Relaxed structures: P21/m Zn3Mo2O9(001) on I-42d CuInS2(101)

2 cells of Zn3Mo2O9(001) on 3 of CuInS2(101), with [010] along [11-1]; the film is strained by −2.4% and −4.5% in the plane and +3.9% along its normal. The learned potential PET-MAD placed the film on the substrate, for up to three pairs of terminations. DFT then relaxed up to 6 Å on each side of the interface, with the rest of the substrate held and the rest of the film rigid, and the same atoms of each slab alone.

The interface (30 Cu, 30 In, 24 Mo, 108 O, 60 S and 36 Zn atoms), relaxed in r2SCAN+rVV10:
288
Lattice="-2.7485 6.1944 0 -13.7427 -6.1944 0 0 0 60.48" pbc="T T F"
S -12.278 -4.136 6.504
S -9.529 2.058 6.504
S -4.032 2.058 6.504
Cu -13.749 -5.532 7.14
Cu -11 0.662 7.14
Cu -5.503 0.662 7.14
Cu -13.433 -2.775 7.792
Cu -7.936 -2.775 7.792
Cu -5.187 3.42 7.792
S -12.501 -0.626 7.971
S -7.004 -0.626 7.971
S -1.507 -0.626 7.971
In -11.098 -4.754 8.552
In -8.35 1.441 8.552
In -2.853 1.441 8.552
S -15.016 -2.957 9.335
S -9.519 -2.957 9.335
S -6.77 3.237 9.335
In -10.993 -1.04 9.92
In -5.496 -1.04 9.92
In -2.747 5.154 9.92
S -12.349 -5.336 10.659
S -9.6 0.859 10.659
S -4.103 0.859 10.659
Cu -13.73 -3.565 11.142
Cu -8.233 -3.566 11.142
Cu -5.484 2.629 11.142
S -12.528 -1.709 11.753
S -7.031 -1.709 11.753
S -4.282 4.486 11.753
Cu -13.743 0.145 12.369
Cu -8.246 0.145 12.369
Cu -2.749 0.145 12.369
S -9.62 -4.267 12.842
S -6.871 1.927 12.842
S -1.374 1.927 12.842
In -10.994 -2.343 13.601
In -5.497 -2.343 13.601
In -2.749 3.852 13.601
S -14.957 -0.489 14.217
S -9.46 -0.489 14.217
S -3.963 -0.489 14.217
In -13.743 -4.83 14.832
In -10.994 1.364 14.832
In -5.497 1.364 14.832
S -12.368 -2.906 15.591
S -6.871 -2.906 15.591
S -4.123 3.289 15.591
Cu -13.743 -1.123 16.064
Cu -8.246 -1.123 16.064
Cu -2.748 -1.123 16.064
S -12.528 0.73 16.68
S -7.031 0.73 16.68
S -1.534 0.73 16.68
Cu -10.994 -3.611 17.296
Cu -8.246 2.584 17.296
Cu -2.749 2.584 17.296
S -15.117 -1.828 17.768
S -9.62 -1.828 17.768
S -4.123 -1.828 17.768
In -13.743 -6.098 18.527
In -10.994 0.097 18.527
In -5.497 0.096 18.527
S -12.209 -4.244 19.143
S -9.46 1.95 19.143
S -3.963 1.95 19.143
In -13.743 -2.391 19.759
In -8.246 -2.391 19.759
In -5.497 3.803 19.759
S -12.368 -0.467 20.517
S -6.871 -0.467 20.517
S -1.374 -0.467 20.517
Cu -10.994 -4.878 20.99
Cu -8.246 1.316 20.99
Cu -2.749 1.316 20.99
S -9.78 -3.025 21.606
S -7.031 3.17 21.606
S -1.534 3.17 21.606
Cu -10.994 -1.171 22.222
Cu -5.497 -1.171 22.222
Cu -2.749 5.023 22.222
S -15.117 0.611 22.695
S -9.62 0.611 22.695
S -4.123 0.611 22.695
In -13.743 -3.659 23.453
In -8.246 -3.659 23.453
In -5.497 2.536 23.453
S -12.209 -1.805 24.069
S -6.712 -1.805 24.069
S -3.963 4.389 24.069
In -13.743 0.048 24.685
In -8.246 0.048 24.685
In -2.749 0.048 24.685
S -6.878 1.966 25.415
S -1.373 1.983 25.439
S -9.616 -4.222 25.471
Cu -10.961 -2.406 25.904
Cu -5.467 -2.422 25.898
Cu -2.703 3.801 25.901
S -4.182 -0.649 26.597
S -15.272 -0.538 26.555
S -9.772 -0.547 26.572
Cu -5.466 1.186 27.027
Cu -13.739 -4.867 27.166
Cu -11.103 1.23 27.294
S -6.932 -3.113 27.54
S -4.166 3.021 27.495
S -12.427 -3.006 27.578
In -8.169 -1.11 28.401
In -5.282 5.019 28.447
In -13.857 -1.154 28.528
S -6.567 0.629 28.938
S -1.111 0.686 29.055
In -7.895 2.64 29.144
S -12.281 0.661 29.209
In -10.792 -3.46 29.351
In -2.909 2.279 29.459
S -15.443 -1.951 30.276
S -9.556 -1.562 30.378
S -6.563 4.223 30.478
O -9.278 2.199 30.69
O -12.318 -3.217 30.844
O -4.186 1.208 30.822
O -6.694 -0.42 32.009
Mo -5.144 0.463 32.148
O -14.724 0.064 32.151
O -1.14 0.196 32.322
Mo -9.422 2.22 32.431
Mo -12.349 -2.743 32.532
Zn -8.485 -1.174 32.586
O -2.994 3.558 32.721
Mo -2.469 5.36 32.672
O -12.01 -1.019 32.83
Zn -1.751 1.995 32.799
O -8.198 -3.183 32.874
Zn -6.268 3.728 32.934
O -9.492 0.543 32.992
O -5.496 1.865 33.142
O -13.944 -3.083 33.159
O -4.046 -0.479 33.176
Zn -13.286 0.524 33.236
O -8.092 3.053 33.203
O -11.107 -3.674 33.402
O -15.989 -0.649 34.365
O -9.258 -1.471 34.523
Zn -10.689 -0.255 34.592
O -2.447 1.588 34.591
Zn -3.801 2.925 34.619
Zn -9.399 -3.341 34.686
O -12.159 0.935 34.718
O -5.292 4.067 34.653
Zn -2.575 -0.259 34.784
O -13.477 -3.43 35.919
O -6.636 -0.247 35.899
O -7.839 -3.017 36.235
Zn -8.37 -1.059 36.247
O -11.836 -1.106 36.348
O -9.521 0.611 36.267
Zn -1.49 2.021 36.277
O -2.644 3.67 36.332
O -10.658 -3.617 36.448
O -3.841 -0.595 36.431
O -1.088 0.046 36.401
O -4.908 1.99 36.391
Zn -12.883 0.614 36.548
Zn -5.993 3.67 36.507
O -7.75 2.85 36.698
O -14.632 -0.169 36.788
Mo -12.163 -2.769 36.865
Mo -5.291 0.329 36.865
Mo -9.343 2.2 37.031
Mo -2.471 5.297 37.031
O -8.448 -1.111 38.234
O -1.577 1.987 38.234
O -12.373 0.829 38.424
O -5.502 3.926 38.424
O -12.514 -2.923 38.58
O -5.643 0.174 38.58
O -9.572 2.111 38.77
O -2.701 5.208 38.77
Mo -8.676 -1.202 39.974
Mo -1.805 1.895 39.974
Mo -12.725 0.673 40.139
Mo -5.854 3.77 40.139
O -10.235 -1.931 40.303
O -3.363 1.166 40.303
Zn -11.995 -2.714 40.487
Zn -5.124 0.383 40.487
O -11.454 -4.673 40.593
O -4.583 -1.576 40.593
O -13.068 -1.002 40.608
O -6.197 2.096 40.608
Zn -9.662 2.072 40.745
Zn -2.79 5.169 40.745
O -7.433 -2.154 40.789
O -8.54 0.382 40.759
O -0.562 0.944 40.789
O -1.668 3.479 40.759
O -11.415 1.312 41.122
O -4.543 4.409 41.122
O -12.728 -3.04 42.295
O -5.856 0.057 42.295
Zn -12.775 -4.912 42.358
Zn -14.147 -1.812 42.354
Zn -5.904 -1.815 42.358
O -15.57 -0.591 42.418
Zn -7.275 1.285 42.354
O -8.699 2.506 42.418
O -10.013 -1.837 43.593
O -3.142 1.26 43.593
O -11.24 -4.573 43.925
O -4.369 -1.476 43.925
Zn -11.762 -2.608 43.969
O -12.889 -0.918 43.953
Zn -4.891 0.49 43.969
O -6.017 2.179 43.953
O -14.093 -5.158 44.121
O -15.227 -2.63 44.107
O -7.222 -2.061 44.121
O -8.355 0.467 44.107
Zn -9.429 2.176 44.227
Zn -2.558 5.273 44.227
O -11.188 1.389 44.413
O -4.316 4.486 44.413
Mo -8.697 -1.207 44.574
Mo -1.826 1.89 44.574
Mo -12.749 0.665 44.74
Mo -5.877 3.762 44.74
O -11.854 -2.646 45.944
O -4.983 0.451 45.944
O -15.78 -0.707 46.134
O -8.908 2.391 46.134
O -9.049 -1.362 46.29
O -2.178 1.736 46.29
O -12.978 0.576 46.48
O -6.107 3.673 46.48
Mo -12.082 -2.737 47.683
Mo -5.211 0.36 47.683
Mo -9.26 2.235 47.848
Mo -2.389 5.332 47.848
O -13.641 -3.466 48.012
O -6.769 -0.369 48.012
Zn -8.557 -1.164 48.137
Zn -1.686 1.933 48.137
O -7.99 -3.105 48.297
O -1.118 -0.008 48.297
O -9.603 0.567 48.311
O -2.731 3.664 48.311
O -10.813 -3.689 48.463
O -11.96 -1.153 48.461
O -3.942 -0.592 48.463
Zn -13.046 0.551 48.451
O -5.088 1.944 48.461
Zn -6.174 3.649 48.451
O -14.8 -0.25 48.826
O -7.928 2.847 48.826
O -9.27 -1.482 49.938
O -2.398 1.615 49.938
O -12.099 0.969 50.149
O -5.227 4.066 50.149
Zn -9.213 -3.345 50.187
Zn -10.625 -0.203 50.179
Zn -2.342 -0.248 50.187
Zn -3.754 2.894 50.179
O -13.042 -3.184 51.093
Zn -7.887 -0.858 51.147
O -6.17 -0.087 51.093
Zn -1.016 2.24 51.147
O -7.534 -2.795 51.496
O -0.662 0.302 51.496
O -9.087 0.699 51.498
O -2.216 3.797 51.498
Zn -12.903 0.604 51.895
Zn -6.032 3.702 51.895
O -10.357 -3.61 52.091
O -11.573 -0.88 52.071
O -3.486 -0.513 52.091
O -4.701 2.217 52.071
Mo -11.876 -2.649 52.332
Mo -5.005 0.448 52.332
Mo -16.079 -0.837 52.411
Mo -9.207 2.26 52.411
O -14.47 -0.115 52.65
O -7.598 2.982 52.65
O -12.536 -2.931 53.857
O -5.664 0.167 53.857
O -9.927 1.945 53.903
O -3.056 5.042 53.903

The strained slab of P21/m Zn3Mo2O9(001) alone (24 Mo, 108 O and 36 Zn atoms), relaxed in r2SCAN+rVV10:
168
Lattice="-2.7485 6.1944 0 -13.7427 -6.1944 0 0 0 38.4" pbc="T T F"
O -11.511 -2.457 7.66
O -15.749 -0.663 7.695
O -4.64 0.64 7.66
O -8.878 2.435 7.695
O -13.834 -3.49 8.909
O -6.962 -0.393 8.909
Mo -12.225 -2.771 9.154
Mo -5.354 0.326 9.154
Mo -9.551 2.141 9.211
Mo -2.679 5.238 9.211
O -8.324 -3.095 9.457
O -1.453 0.002 9.457
O -9.858 0.37 9.47
O -2.987 3.467 9.47
Zn -8.536 -1.119 9.644
Zn -1.665 1.978 9.644
O -11.15 -3.903 10.073
O -12.343 -1.21 10.068
O -4.279 -0.806 10.073
O -5.472 1.887 10.068
Zn -13.55 0.35 10.446
Zn -6.679 3.447 10.446
O -15.262 -0.428 10.46
O -8.391 2.67 10.46
Zn -9.452 -3.354 11.371
O -9.323 -1.475 11.401
Zn -10.805 -0.315 11.367
Zn -2.581 -0.257 11.371
O -2.452 1.622 11.401
Zn -3.934 2.783 11.367
O -12.144 0.979 11.616
O -5.272 4.077 11.616
O -13.489 -3.344 12.721
O -6.617 -0.247 12.721
O -7.848 -3.002 13.086
Zn -8.372 -1.05 13.1
O -0.977 0.095 13.086
O -9.473 0.644 13.097
Zn -1.501 2.047 13.1
O -2.602 3.741 13.097
O -11.794 -1.072 13.238
O -4.923 2.025 13.238
O -10.677 -3.599 13.254
O -3.805 -0.502 13.254
Zn -12.851 0.655 13.421
Zn -5.98 3.752 13.421
O -14.622 -0.167 13.543
O -7.751 2.931 13.543
Mo -12.155 -2.739 13.702
Mo -5.283 0.358 13.702
Mo -9.335 2.229 13.868
Mo -2.463 5.327 13.868
O -8.44 -1.081 15.072
O -1.568 2.016 15.072
O -12.365 0.858 15.261
O -5.494 3.955 15.261
O -12.506 -2.894 15.417
O -5.635 0.203 15.417
O -9.564 2.14 15.607
O -2.693 5.237 15.607
Mo -8.668 -1.173 16.811
Mo -1.797 1.924 16.811
Mo -12.717 0.702 16.976
Mo -5.846 3.8 16.976
O -10.226 -1.902 17.14
O -3.355 1.195 17.14
Zn -11.987 -2.685 17.324
Zn -5.116 0.413 17.324
O -11.446 -4.644 17.43
O -4.575 -1.546 17.43
O -13.06 -0.972 17.445
O -6.189 2.125 17.445
O -7.425 -2.124 17.626
O -8.531 0.411 17.596
O -0.554 0.973 17.626
Zn -9.653 2.101 17.582
O -1.66 3.508 17.596
Zn -2.782 5.198 17.582
O -11.407 1.341 17.959
O -4.535 4.438 17.959
O -12.72 -3.01 19.133
O -5.848 0.087 19.133
Zn -12.767 -4.883 19.195
Zn -14.139 -1.783 19.191
Zn -5.895 -1.786 19.195
Zn -7.267 1.315 19.191
O -15.562 -0.562 19.255
O -8.691 2.535 19.255
O -10.005 -1.808 20.43
O -3.134 1.289 20.43
O -11.232 -4.543 20.762
Zn -11.754 -2.578 20.806
O -4.361 -1.446 20.762
O -12.88 -0.889 20.79
Zn -4.883 0.519 20.806
O -6.009 2.208 20.79
O -15.219 -2.601 20.944
O -8.347 0.497 20.944
O -14.085 -5.129 20.958
O -7.213 -2.032 20.958
Zn -9.421 2.205 21.065
Zn -2.55 5.303 21.065
O -11.18 1.418 21.25
O -4.308 4.515 21.25
Mo -8.689 -1.177 21.411
Mo -1.818 1.92 21.411
Mo -12.741 0.694 21.578
Mo -5.869 3.791 21.578
O -11.846 -2.617 22.781
O -4.974 0.481 22.781
O -15.771 -0.677 22.971
O -8.9 2.42 22.971
O -9.041 -1.332 23.127
O -2.169 1.765 23.127
O -12.97 0.605 23.317
O -6.099 3.702 23.317
Mo -12.074 -2.708 24.52
Mo -5.203 0.389 24.52
Mo -9.252 2.264 24.686
Mo -2.381 5.361 24.686
O -13.633 -3.437 24.849
O -6.761 -0.34 24.849
Zn -8.549 -1.135 24.974
Zn -1.678 1.962 24.974
O -7.981 -3.076 25.134
O -1.11 0.021 25.134
O -9.595 0.596 25.148
O -2.723 3.693 25.148
O -10.805 -3.66 25.3
O -11.951 -1.124 25.298
O -3.933 -0.563 25.3
Zn -13.038 0.581 25.288
O -5.08 1.973 25.298
Zn -6.166 3.678 25.288
O -14.792 -0.221 25.663
O -7.92 2.876 25.663
O -9.262 -1.453 26.775
O -2.39 1.644 26.775
Zn -9.205 -3.316 27.024
Zn -10.617 -0.174 27.016
Zn -2.334 -0.219 27.024
O -12.091 0.998 26.986
Zn -3.746 2.924 27.016
O -5.219 4.096 26.986
O -13.034 -3.155 27.93
O -6.162 -0.058 27.93
Zn -7.879 -0.828 27.984
Zn -1.008 2.269 27.984
O -7.526 -2.766 28.333
O -0.654 0.332 28.333
O -9.079 0.729 28.335
O -2.208 3.826 28.335
Zn -12.895 0.634 28.732
Zn -6.024 3.731 28.732
O -10.349 -3.581 28.928
O -11.565 -0.851 28.908
O -3.477 -0.484 28.928
O -4.693 2.246 28.908
Mo -11.868 -2.62 29.169
Mo -16.071 -0.808 29.248
Mo -4.997 0.477 29.169
Mo -9.199 2.289 29.248
O -14.462 -0.086 29.487
O -7.59 3.011 29.487
O -12.527 -2.901 30.695
O -5.656 0.196 30.695
O -9.919 1.974 30.74
O -3.048 5.071 30.74

The interface (30 Cu, 30 In, 24 Mo, 108 O, 60 S and 36 Zn atoms), relaxed in r2SCAN+rVV10:
288
Lattice="-2.7485 6.1944 0 -13.7427 -6.1944 0 0 0 60.48" pbc="T T F"
S -12.278 -4.136 6.658
S -9.529 2.058 6.658
S -4.032 2.058 6.658
Cu -13.749 -5.532 7.295
Cu -11 0.662 7.295
Cu -5.503 0.662 7.295
Cu -13.433 -2.775 7.946
Cu -7.936 -2.775 7.946
Cu -5.187 3.42 7.946
S -12.501 -0.626 8.125
S -7.004 -0.626 8.125
S -1.507 -0.626 8.125
In -11.098 -4.754 8.706
In -8.35 1.441 8.706
In -2.853 1.441 8.706
S -15.016 -2.957 9.49
S -9.519 -2.957 9.49
S -6.77 3.237 9.49
In -10.993 -1.04 10.074
In -5.496 -1.04 10.074
In -2.747 5.154 10.074
S -12.349 -5.336 10.813
S -9.6 0.859 10.813
S -4.103 0.859 10.813
Cu -13.73 -3.565 11.296
Cu -8.233 -3.566 11.296
Cu -5.484 2.629 11.296
S -12.528 -1.709 11.908
S -7.031 -1.709 11.908
S -4.282 4.486 11.908
Cu -13.743 0.145 12.524
Cu -8.246 0.145 12.524
Cu -2.749 0.145 12.524
S -9.62 -4.267 12.996
S -6.871 1.927 12.996
S -1.374 1.927 12.996
In -10.994 -2.343 13.755
In -5.497 -2.343 13.755
In -2.749 3.852 13.755
S -14.957 -0.489 14.371
S -9.46 -0.489 14.371
S -3.963 -0.489 14.371
In -13.743 -4.83 14.987
In -10.994 1.364 14.987
In -5.497 1.364 14.987
S -12.368 -2.906 15.746
S -6.871 -2.906 15.746
S -4.123 3.289 15.746
Cu -13.743 -1.123 16.218
Cu -8.246 -1.123 16.218
Cu -2.748 -1.123 16.218
S -12.528 0.73 16.834
S -7.031 0.73 16.834
S -1.534 0.73 16.834
Cu -10.994 -3.611 17.45
Cu -8.246 2.584 17.45
Cu -2.749 2.584 17.45
S -15.117 -1.828 17.923
S -9.62 -1.828 17.923
S -4.123 -1.828 17.923
In -13.743 -6.098 18.682
In -10.994 0.097 18.682
In -5.497 0.096 18.682
S -12.209 -4.244 19.297
S -9.46 1.95 19.297
S -3.963 1.95 19.297
In -13.743 -2.391 19.913
In -8.246 -2.391 19.913
In -5.497 3.803 19.913
S -12.368 -0.467 20.672
S -6.871 -0.467 20.672
S -1.374 -0.467 20.672
Cu -10.994 -4.878 21.145
Cu -8.246 1.316 21.145
Cu -2.749 1.316 21.145
S -9.78 -3.025 21.76
S -7.031 3.17 21.76
S -1.534 3.17 21.76
Cu -10.994 -1.171 22.376
Cu -5.497 -1.171 22.376
Cu -2.749 5.023 22.376
S -15.117 0.611 22.849
S -9.62 0.611 22.849
S -4.123 0.611 22.849
In -13.743 -3.659 23.608
In -8.246 -3.659 23.608
In -5.497 2.536 23.608
S -12.209 -1.805 24.224
S -6.712 -1.805 24.224
S -3.963 4.389 24.224
In -13.743 0.048 24.839
In -8.246 0.048 24.839
In -2.749 0.048 24.839
S -9.608 -4.228 25.602
S -6.845 1.95 25.627
S -1.391 1.969 25.59
Cu -10.938 -2.401 26.043
Cu -5.455 -2.443 26.046
Cu -2.81 3.719 26.107
S -15.263 -0.636 26.685
S -4.264 -0.597 26.718
S -9.809 -0.509 26.672
Cu -13.823 -5.046 27.286
Cu -5.578 1.19 27.43
Cu -11.041 1.348 27.413
S -12.456 -3.2 27.568
S -6.911 -3.023 27.731
S -4.134 2.979 27.843
In -13.649 -1.168 28.482
In -8.181 -1.013 28.48
In -5.565 4.899 28.641
In -10.626 -3.605 29.07
S -1.152 0.436 29.178
S -12.11 0.577 29.298
S -6.783 0.763 29.363
In -2.535 2.408 29.607
In -8.248 2.744 29.746
S -9.777 -1.719 30.292
S -14.455 -2.339 30.437
S -4.069 -1.722 30.662
O -9.818 2.461 31.095
O -2.753 2.18 31.786
Zn -7.984 -2.26 31.878
Zn -1.367 0.897 32.039
Zn -9.569 0.962 32.12
Zn -2.391 4.132 32.129
O -2.693 5.976 32.183
O -8.676 -0.604 32.727
O -6.494 -1.468 33.146
O -11.955 -2.326 33.224
O -5.575 1.094 33.202
O -11.135 0.423 33.393
O -9.084 -3.089 33.53
O -2.699 0.017 33.518
O -8.208 1.595 33.506
Zn -3.784 1.731 33.486
Zn -10.267 -1.424 33.593
O -3.926 3.747 33.637
O -14.735 -1.656 33.683
O -14.019 -4.316 33.803
Zn -15.555 0.215 33.81
Mo -6.979 0.227 33.787
O -13.856 1.151 34.07
Zn -8.38 3.367 34.052
Mo -13.396 -2.703 34.172
Mo -12.175 1.547 34.308
Mo -5.169 4.722 34.458
O -6.624 3.782 34.641
O -10.317 -1.32 35.532
O -6.816 0.139 35.519
O -3.565 1.775 35.543
O -15.967 -0.115 35.709
O -9.278 2.99 35.75
O -13.067 -2.517 35.889
O -11.859 1.581 36.032
O -4.722 5.075 36.105
Mo -10.1 -1.208 37.259
Mo -3.229 1.889 37.259
Mo -15.671 0.014 37.424
Mo -8.799 3.111 37.424
O -8.541 -0.479 37.588
O -1.67 2.618 37.588
Zn -13.652 -2.793 37.773
Zn -6.781 0.304 37.773
O -12.58 -4.506 37.893
O -5.708 -1.409 37.893
O -14.193 -0.834 37.878
O -7.322 2.263 37.878
O -10.237 -2.792 38.045
O -3.365 0.305 38.045
Zn -11.863 1.712 38.03
Zn -4.992 4.81 38.03
O -11.343 -0.256 38.074
O -4.471 2.841 38.074
O -10.11 2.473 38.407
O -3.239 5.57 38.407
Zn -11.501 -3.696 39.639
O -12.92 -2.468 39.581
Zn -12.873 -0.595 39.643
Zn -4.629 -0.598 39.639
O -6.048 0.629 39.581
Zn -6.001 2.502 39.643
O -12.826 1.278 39.703
O -5.955 4.375 39.703
O -8.763 -0.573 40.878
O -1.892 2.524 40.878
O -12.759 -4.589 41.238
O -5.888 -1.492 41.238
O -14.407 -0.935 41.211
O -7.536 2.163 41.211
Zn -13.885 -2.9 41.254
Zn -7.014 0.198 41.254
O -10.421 -2.877 41.392
O -11.555 -0.349 41.407
O -3.55 0.22 41.392
O -4.683 2.748 41.407
Zn -12.095 1.608 41.513
Zn -5.224 4.705 41.513
O -10.337 2.395 41.698
O -3.466 5.492 41.698
Mo -10.079 -1.203 41.859
Mo -3.207 1.894 41.859
Mo -15.647 0.022 42.026
Mo -8.776 3.119 42.026
O -13.794 -2.861 43.229
O -6.922 0.236 43.229
O -12.617 1.394 43.419
O -5.745 4.491 43.419
O -9.727 -1.049 43.575
O -2.856 2.049 43.575
O -15.418 0.111 43.765
O -8.546 3.209 43.765
Mo -13.565 -2.77 44.968
Mo -6.694 0.327 44.968
Mo -12.265 1.549 45.134
Mo -5.393 4.646 45.134
O -12.007 -2.041 45.297
O -5.135 1.056 45.297
Zn -10.246 -1.258 45.482
Zn -3.375 1.839 45.482
O -9.174 -2.97 45.603
O -2.302 0.127 45.603
O -10.787 0.701 45.588
O -3.916 3.798 45.588
Zn -15.328 0.151 45.74
Zn -8.457 3.248 45.74
O -13.702 -4.354 45.754
O -14.808 -1.818 45.783
O -6.831 -1.257 45.754
O -7.937 1.279 45.783
O -13.575 0.911 46.116
O -6.704 4.008 46.116
Zn -8.095 -2.16 47.349
O -9.514 -0.932 47.29
Zn -1.223 0.937 47.349
O -2.642 2.165 47.29
O -16.291 -0.284 47.413
Zn -9.466 0.94 47.353
O -9.42 2.813 47.413
Zn -2.595 4.037 47.353
O -12.228 -2.135 48.588
O -5.357 0.962 48.588
O -9.394 -3.048 48.866
O -2.523 0.049 48.866
O -11.013 0.58 48.86
O -4.141 3.678 48.86
Zn -10.475 -1.355 48.99
Zn -3.604 1.742 48.99
O -13.909 -4.442 49.123
O -7.038 -1.345 49.123
O -15.05 -1.902 49.177
O -8.178 1.195 49.177
Zn -15.622 0.028 49.286
O -13.862 0.848 49.295
Zn -8.75 3.125 49.286
O -6.991 3.945 49.295
Mo -13.552 -2.764 49.556
Mo -6.681 0.334 49.556
Mo -12.292 1.548 49.604
Mo -5.42 4.645 49.604
O -10.403 -1.318 50.983
O -3.532 1.779 50.983
O -13.14 -2.624 51.256
O -15.947 -0.104 51.257
O -6.269 0.473 51.256
O -12.04 1.657 51.323
O -9.075 2.993 51.257
O -5.169 4.754 51.323
Mo -10.269 -1.263 52.737
Mo -3.397 1.834 52.737
Mo -15.706 -0.021 52.996
Mo -8.834 3.076 52.996
Zn -13.785 -2.888 53.075
O -8.693 -0.58 53.107
Zn -6.914 0.209 53.075
O -1.822 2.517 53.107
Zn -11.973 1.692 53.252
Zn -5.102 4.789 53.252
O -10.341 -2.9 53.433
O -11.518 -0.208 53.438
O -3.469 0.197 53.433
O -4.647 2.89 53.438
O -12.763 -4.513 53.488
O -5.891 -1.416 53.488
O -14.318 -1.039 53.461
O -7.447 2.058 53.461
O -10.268 2.441 53.79
O -3.397 5.538 53.79

The strained slab of P21/m Zn3Mo2O9(001) alone (24 Mo, 108 O and 36 Zn atoms), relaxed in r2SCAN+rVV10:
168
Lattice="-2.7485 6.1944 0 -13.7427 -6.1944 0 0 0 35.84" pbc="T T F"
O -9.33 -0.871 6.974
O -2.471 2.254 6.973
Zn -8.015 -2.134 7.144
O -16.335 -0.282 7.082
Zn -9.43 0.951 7.15
Zn -1.185 0.961 7.142
O -9.451 2.781 7.082
Zn -2.525 4.079 7.149
O -12.093 -2.215 8.272
O -5.308 1.071 8.274
Zn -10.376 -1.343 8.595
O -2.516 0.034 8.601
O -11.017 0.569 8.575
Zn -3.518 1.782 8.593
O -9.254 -3.022 8.68
O -4.019 3.738 8.656
O -14.876 -1.811 8.788
O -6.861 -1.281 8.769
O -13.874 -4.408 8.852
Zn -15.543 0.08 8.871
O -8.123 1.2 8.87
Zn -8.66 3.146 8.871
O -13.824 0.976 9.097
O -6.862 3.87 9.089
Mo -13.441 -2.738 9.261
Mo -6.59 0.4 9.261
Mo -12.211 1.575 9.416
Mo -5.331 4.653 9.415
O -10.343 -1.298 10.598
O -3.469 1.792 10.598
O -16.047 -0.167 10.792
O -9.188 2.96 10.792
O -13.078 -2.545 10.964
O -6.198 0.53 10.964
O -11.942 1.618 11.142
O -5.104 4.781 11.143
Mo -10.106 -1.218 12.333
Mo -3.235 1.879 12.333
Mo -15.677 0.004 12.498
Mo -8.806 3.101 12.498
O -8.548 -0.489 12.662
O -1.676 2.608 12.662
Zn -13.658 -2.804 12.846
Zn -6.787 0.293 12.846
O -12.586 -4.516 12.967
O -5.714 -1.419 12.967
O -14.2 -0.845 12.952
O -7.328 2.252 12.952
O -10.243 -2.803 13.119
O -11.349 -0.267 13.148
O -3.371 0.295 13.119
Zn -11.869 1.702 13.104
O -4.478 2.83 13.148
Zn -4.998 4.799 13.104
O -10.116 2.462 13.481
O -3.245 5.559 13.481
Zn -11.507 -3.706 14.713
O -12.926 -2.478 14.655
Zn -12.879 -0.606 14.717
Zn -4.636 -0.609 14.713
O -6.055 0.619 14.655
Zn -6.007 2.492 14.717
O -12.832 1.268 14.777
O -5.961 4.365 14.777
O -8.769 -0.584 15.952
O -1.898 2.514 15.952
O -12.765 -4.599 16.312
Zn -13.892 -2.91 16.328
O -5.894 -1.502 16.312
O -14.413 -0.945 16.285
Zn -7.02 0.187 16.328
O -7.542 2.152 16.285
O -10.427 -2.888 16.466
O -11.561 -0.36 16.48
O -3.556 0.209 16.466
O -4.689 2.737 16.48
Zn -12.101 1.598 16.587
Zn -5.23 4.695 16.587
O -10.343 2.385 16.772
O -3.472 5.482 16.772
Mo -10.085 -1.214 16.933
Mo -3.214 1.883 16.933
Mo -15.653 0.012 17.1
Mo -8.782 3.109 17.1
O -13.8 -2.872 18.303
O -6.928 0.225 18.303
O -12.623 1.383 18.493
O -5.751 4.481 18.493
O -9.733 -1.059 18.649
O -2.862 2.038 18.649
O -15.424 0.101 18.839
O -8.553 3.198 18.839
Mo -13.572 -2.78 20.042
Mo -6.7 0.317 20.042
Mo -12.271 1.539 20.208
Mo -5.399 4.636 20.208
O -12.013 -2.051 20.371
O -5.142 1.046 20.371
Zn -10.252 -1.269 20.556
Zn -3.381 1.829 20.556
O -9.18 -2.981 20.677
O -2.308 0.116 20.677
O -10.793 0.69 20.662
O -3.922 3.788 20.662
O -13.708 -4.364 20.828
O -6.837 -1.267 20.828
Zn -15.335 0.14 20.814
Zn -8.463 3.237 20.814
O -14.814 -1.829 20.857
O -7.943 1.268 20.857
O -13.582 0.9 21.19
O -6.71 3.998 21.19
Zn -8.101 -2.171 22.423
O -9.52 -0.943 22.364
Zn -9.473 0.93 22.427
Zn -1.23 0.926 22.423
O -2.648 2.154 22.364
Zn -2.601 4.027 22.427
O -16.297 -0.294 22.486
O -9.426 2.803 22.486
O -12.235 -2.145 23.662
O -5.363 0.952 23.662
O -9.401 -3.058 23.94
O -2.529 0.039 23.94
O -11.019 0.57 23.934
O -4.148 3.667 23.934
Zn -10.481 -1.365 24.063
Zn -3.61 1.732 24.063
O -13.915 -4.452 24.197
O -7.044 -1.355 24.197
O -15.056 -1.912 24.251
O -8.184 1.185 24.251
Zn -15.628 0.018 24.36
O -13.868 0.838 24.369
Zn -8.756 3.115 24.36
O -6.997 3.935 24.369
Mo -13.558 -2.774 24.63
Mo -6.687 0.323 24.63
Mo -12.298 1.537 24.678
Mo -5.427 4.634 24.678
O -10.41 -1.328 26.057
O -3.538 1.769 26.057
O -13.147 -2.635 26.33
O -15.953 -0.114 26.331
O -6.275 0.462 26.33
O -9.082 2.983 26.331
O -12.046 1.646 26.397
O -5.175 4.743 26.397
Mo -10.275 -1.274 27.811
Mo -3.404 1.823 27.811
Zn -13.792 -2.898 28.149
Mo -15.712 -0.031 28.07
Zn -6.92 0.199 28.149
Mo -8.841 3.066 28.07
O -8.7 -0.59 28.181
O -1.828 2.507 28.181
Zn -11.979 1.681 28.326
Zn -5.108 4.779 28.326
O -10.347 -2.911 28.507
O -14.324 -1.05 28.534
O -11.524 -0.218 28.512
O -3.475 0.186 28.507
O -7.453 2.047 28.534
O -4.653 2.879 28.512
O -12.769 -4.523 28.562
O -5.898 -1.426 28.562
O -10.274 2.43 28.863
O -3.403 5.527 28.863
